Relaxed structures: Ti6BSb2

In Ti6BSb2, one Ti atom in 18 (14-fold site) was replaced by Mo or Hf. All runs used one cell of 27 atoms, in which the atoms and the lattice relaxed.

Ti6BSb2 (P-62m), relaxed in HSE06:
{"group": "P-62m", "cell": {"a": 6.948, "c": 3.537}, "sites": [["B", "1b", 0, 0, 0.5], ["Sb", "2c", "1/3", "2/3", 0], ["Ti", "3f", 0, 0.7776, 0], ["Ti", "3g", 0, 0.376, 0.5]]}

Ti6BSb2 (P-62m), relaxed in HISS:
{"group": "P-62m", "cell": {"a": 6.916, "c": 3.531}, "sites": [["B", "1a", 0, 0, 0], ["Sb", "2d", "1/3", "2/3", 0.5], ["Ti", "3f", 0, 0.6227, 0], ["Ti", "3g", 0, 0.2228, 0.5]]}

Mo substituting for Ti (14-fold site) in Ti6BSb2 (P-62m), 1 in 18, relaxed in r2SCAN:
27
Lattice="-6.9879 0.0244 -3.5229 3.4728 6.0639 -3.5229 3.5141 -6.0866 -3.5209" pbc="T T T"
Ti -0.755 -1.392 -8.806
Ti 1.583 -0.042 -8.806
Mo -0.793 1.373 -8.806
Ti -2.574 0.045 -7.083
Ti 1.248 2.252 -7.083
Ti -2.223 -3.807 -7.013
Ti 1.32 -2.287 -7.042
B 0.001 -0.002 -7.044
Ti 4.408 0.022 -7.013
Ti -2.195 3.801 -7.045
Sb 0.005 -4.051 -5.28
Sb -3.497 -1.992 -5.293
Sb 3.506 -2.03 -5.28
Ti -0.775 -1.353 -5.287
Ti 1.559 -0.005 -5.287
Ti -0.783 1.357 -5.306
Sb -3.503 2.023 -5.277
Sb 3.473 2.033 -5.293
Sb -0.001 4.045 -5.277
B 3.513 -6.085 -3.521
Ti 1.318 -2.283 -3.523
Ti -2.635 0.009 -3.514
B -0.004 0.007 -3.523
Ti 1.309 2.286 -3.514
Ti -0.772 -1.347 -1.759
Ti 1.553 -0.005 -1.759
Ti -0.787 1.362 -1.739

Mo substituting for Ti (14-fold site) in Ti6BSb2 (P-62m), 1 in 18, relaxed in PBEsol:
27
Lattice="-6.9555 0.0247 -3.4615 3.4564 6.036 -3.4615 3.4981 -6.0589 -3.4595" pbc="T T T"
B -0.003 0.005 -10.375
Ti -0.753 -1.395 -8.652
Ti 1.585 -0.045 -8.652
Mo -0.793 1.374 -8.652
Ti -2.55 0.049 -6.962
Ti 1.233 2.233 -6.962
Ti -2.22 -3.797 -6.889
Ti 1.312 -2.272 -6.92
B 0 0 -6.927
Ti 4.399 0.024 -6.889
Ti -2.188 3.789 -6.92
Sb 0.004 -4.034 -5.188
Sb -3.482 -1.979 -5.202
Sb 3.491 -2.02 -5.188
Ti -0.776 -1.354 -5.196
Ti 1.56 -0.005 -5.196
Ti -0.783 1.357 -5.213
Sb -3.489 2.012 -5.184
Sb 3.455 2.026 -5.202
Sb 0.002 4.028 -5.184
Ti 1.307 -2.263 -3.463
Ti -2.61 0.011 -3.453
B -0.004 0.006 -3.462
Ti 1.296 2.266 -3.453
Ti -0.772 -1.346 -1.727
Ti 1.552 -0.005 -1.727
Ti -0.787 1.362 -1.708

Mo substituting for Ti (14-fold site) in Ti6BSb2 (P-62m), 1 in 18, relaxed in HSE06:
27
Lattice="-6.9398 0.0245 -3.5174 3.4487 6.0223 -3.5174 3.4902 -6.0452 -3.5154" pbc="T T T"
Ti -0.749 -1.383 -8.793
Ti 1.572 -0.042 -8.793
Mo -0.789 1.367 -8.795
Ti -2.567 0.041 -7.072
Ti 1.248 2.244 -7.072
Ti -2.204 -3.774 -7.002
Ti 1.314 -2.275 -7.031
B 0.002 -0.003 -7.031
Ti 4.37 0.022 -7.002
Ti -2.178 3.773 -7.033
Sb 0.006 -4.022 -5.272
Sb -3.471 -1.978 -5.283
Sb 3.481 -2.016 -5.272
Ti -0.767 -1.341 -5.277
Ti 1.545 -0.006 -5.277
Ti -0.777 1.346 -5.301
Sb -3.477 2.009 -5.269
Sb 3.449 2.017 -5.283
Sb -0.001 4.016 -5.269
Ti 1.313 -2.274 -3.517
Ti -2.625 0.009 -3.508
B -0.004 0.007 -3.517
Ti 1.305 2.278 -3.508
Ti -0.765 -1.336 -1.756
Ti 1.539 -0.005 -1.756
Ti -0.78 1.352 -1.733
B 0 0.001 -0.002

Mo substituting for Ti (14-fold site) in Ti6BSb2 (P-62m), 1 in 18, relaxed in HISS:
27
Lattice="-6.9086 0.0241 -3.5107 3.4334 5.9951 -3.5107 3.4742 -6.0175 -3.5087" pbc="T T T"
Ti -0.749 -1.379 -8.776
Ti 1.569 -0.041 -8.776
Mo -0.79 1.368 -8.782
Ti -2.564 0.039 -7.059
Ti 1.248 2.24 -7.059
Ti -2.189 -3.752 -6.989
Ti 1.312 -2.272 -7.018
B 0.002 -0.003 -7.018
Ti 4.343 0.02 -6.989
Ti -2.165 3.75 -7.021
Sb 0.006 -4.004 -5.261
Sb -3.452 -1.966 -5.273
Sb 3.464 -2.007 -5.261
Ti -0.763 -1.336 -5.268
Ti 1.539 -0.007 -5.268
Ti -0.774 1.341 -5.291
Sb -3.46 1.999 -5.259
Sb 3.429 2.007 -5.273
Sb -0.002 3.996 -5.259
Ti 1.312 -2.273 -3.509
Ti -2.621 0.009 -3.5
B -0.004 0.006 -3.51
Ti 1.303 2.275 -3.5
Ti -0.762 -1.331 -1.753
Ti 1.534 -0.006 -1.753
Ti -0.778 1.348 -1.729
B -0.001 0.001 -0.003

Hf substituting for Ti (14-fold site) in Ti6BSb2 (P-62m), 1 in 18, relaxed in r2SCAN:
27
Lattice="-7.0443 -0.0028 -3.5316 3.5246 6.0991 -3.5316 3.5198 -6.0964 -3.5317" pbc="T T T"
Ti -0.785 -1.391 -8.83
Ti 1.597 -0.015 -8.83
Hf -0.809 1.402 -8.835
Ti -2.169 -3.784 -7.072
Ti 1.327 -2.298 -7.064
Ti -2.668 -0.007 -7.064
B 0.024 -0.042 -7.056
Ti 4.362 -0.014 -7.072
Ti 1.34 2.307 -7.064
Ti -2.197 3.805 -7.068
B -3.495 6.054 -7.073
Sb 0.004 -4.062 -5.296
Sb -3.502 -1.974 -5.293
Sb 3.516 -2.034 -5.296
Ti -0.778 -1.362 -5.291
Ti 1.569 -0.008 -5.291
Ti -0.782 1.355 -5.309
Sb -3.513 2.024 -5.301
Sb 3.46 2.046 -5.293
Sb 0.004 4.054 -5.301
Ti 1.32 -2.286 -3.526
Ti -2.634 0.012 -3.522
B -0.006 0.011 -3.53
Ti 1.307 2.287 -3.522
Ti -0.791 -1.352 -1.772
Ti 1.566 0.008 -1.772
Ti -0.785 1.36 -1.752

Hf substituting for Ti (14-fold site) in Ti6BSb2 (P-62m), 1 in 18, relaxed in PBEsol:
27
Lattice="-7.0027 -0.0017 -3.4784 3.5028 6.0636 -3.4784 3.4999 -6.0621 -3.4785" pbc="T T T"
Ti -0.784 -1.39 -8.698
Ti 1.595 -0.016 -8.698
Hf -0.807 1.398 -8.702
Ti -2.159 -3.765 -6.965
Ti 1.317 -2.281 -6.958
Ti -2.647 -0.004 -6.96
Ti 4.34 -0.013 -6.965
Ti 1.327 2.291 -6.96
Ti -2.187 3.788 -6.963
B -3.475 6.019 -6.969
B 0.024 -0.042 -6.948
Sb 0.004 -4.039 -5.215
Sb -3.481 -1.96 -5.213
Sb 3.496 -2.023 -5.215
Ti -0.776 -1.362 -5.21
Ti 1.567 -0.009 -5.21
Ti -0.781 1.353 -5.226
Sb -3.491 2.013 -5.221
Sb 3.438 2.034 -5.213
Sb 0.003 4.03 -5.221
Ti 1.31 -2.269 -3.471
Ti -2.614 0.012 -3.467
B -0.005 0.009 -3.476
Ti 1.297 2.27 -3.467
Ti -0.79 -1.351 -1.746
Ti 1.565 0.009 -1.746
Ti -0.784 1.358 -1.728

Hf substituting for Ti (14-fold site) in Ti6BSb2 (P-62m), 1 in 18, relaxed in HSE06:
27
Lattice="-6.9914 -0.0024 -3.5384 3.4978 6.0535 -3.5384 3.4936 -6.0511 -3.5384" pbc="T T T"
Hf -0.804 1.392 -8.852
Ti -0.777 -1.377 -8.846
Ti 1.581 -0.015 -8.846
Ti -2.147 -3.753 -7.088
Ti 1.318 -2.282 -7.077
Ti -2.653 -0.009 -7.075
B 0.027 -0.046 -7.069
Ti 4.324 -0.017 -7.088
Ti 1.334 2.293 -7.075
Ti -2.18 3.776 -7.081
B -3.467 6.004 -7.088
Sb 0.004 -4.032 -5.306
Sb -3.474 -1.956 -5.302
Sb 3.49 -2.02 -5.306
Ti -0.77 -1.348 -5.3
Ti 1.552 -0.007 -5.3
Ti -0.773 1.339 -5.322
Sb -3.485 2.009 -5.313
Sb 3.431 2.03 -5.302
Sb 0.003 4.023 -5.313
Ti 1.31 -2.269 -3.534
Ti -2.615 0.013 -3.529
B -0.008 0.014 -3.536
Ti 1.296 2.272 -3.529
Ti -0.783 -1.337 -1.776
Ti 1.549 0.009 -1.776
Ti -0.776 1.345 -1.752

Hf substituting for Ti (14-fold site) in Ti6BSb2 (P-62m), 1 in 18, relaxed in HISS:
27
Lattice="-6.9591 -0.0023 -3.5351 3.4816 6.0256 -3.5351 3.4775 -6.0231 -3.535" pbc="T T T"
Ti -0.776 -1.373 -8.838
Ti 1.577 -0.015 -8.838
Hf -0.802 1.389 -8.844
Ti -2.131 -3.726 -7.083
Ti 1.316 -2.28 -7.07
Ti -2.651 -0.01 -7.068
B 0.027 -0.047 -7.063
Ti 4.292 -0.017 -7.083
Ti 1.334 2.291 -7.068
Ti -2.165 3.75 -7.074
B -3.45 5.975 -7.081
Sb 0.004 -4.014 -5.301
Sb 3.474 -2.01 -5.301
Sb -3.458 -1.947 -5.297
Ti -0.768 -1.344 -5.296
Ti 1.547 -0.007 -5.296
Ti -0.771 1.335 -5.319
Sb -3.469 1.999 -5.307
Sb 3.415 2.021 -5.297
Sb 0.003 4.004 -5.307
Ti 1.309 -2.267 -3.531
Ti -2.611 0.013 -3.526
B -0.009 0.015 -3.532
Ti 1.294 2.268 -3.526
Ti -0.78 -1.333 -1.774
Ti 1.544 0.009 -1.774
Ti -0.774 1.341 -1.749
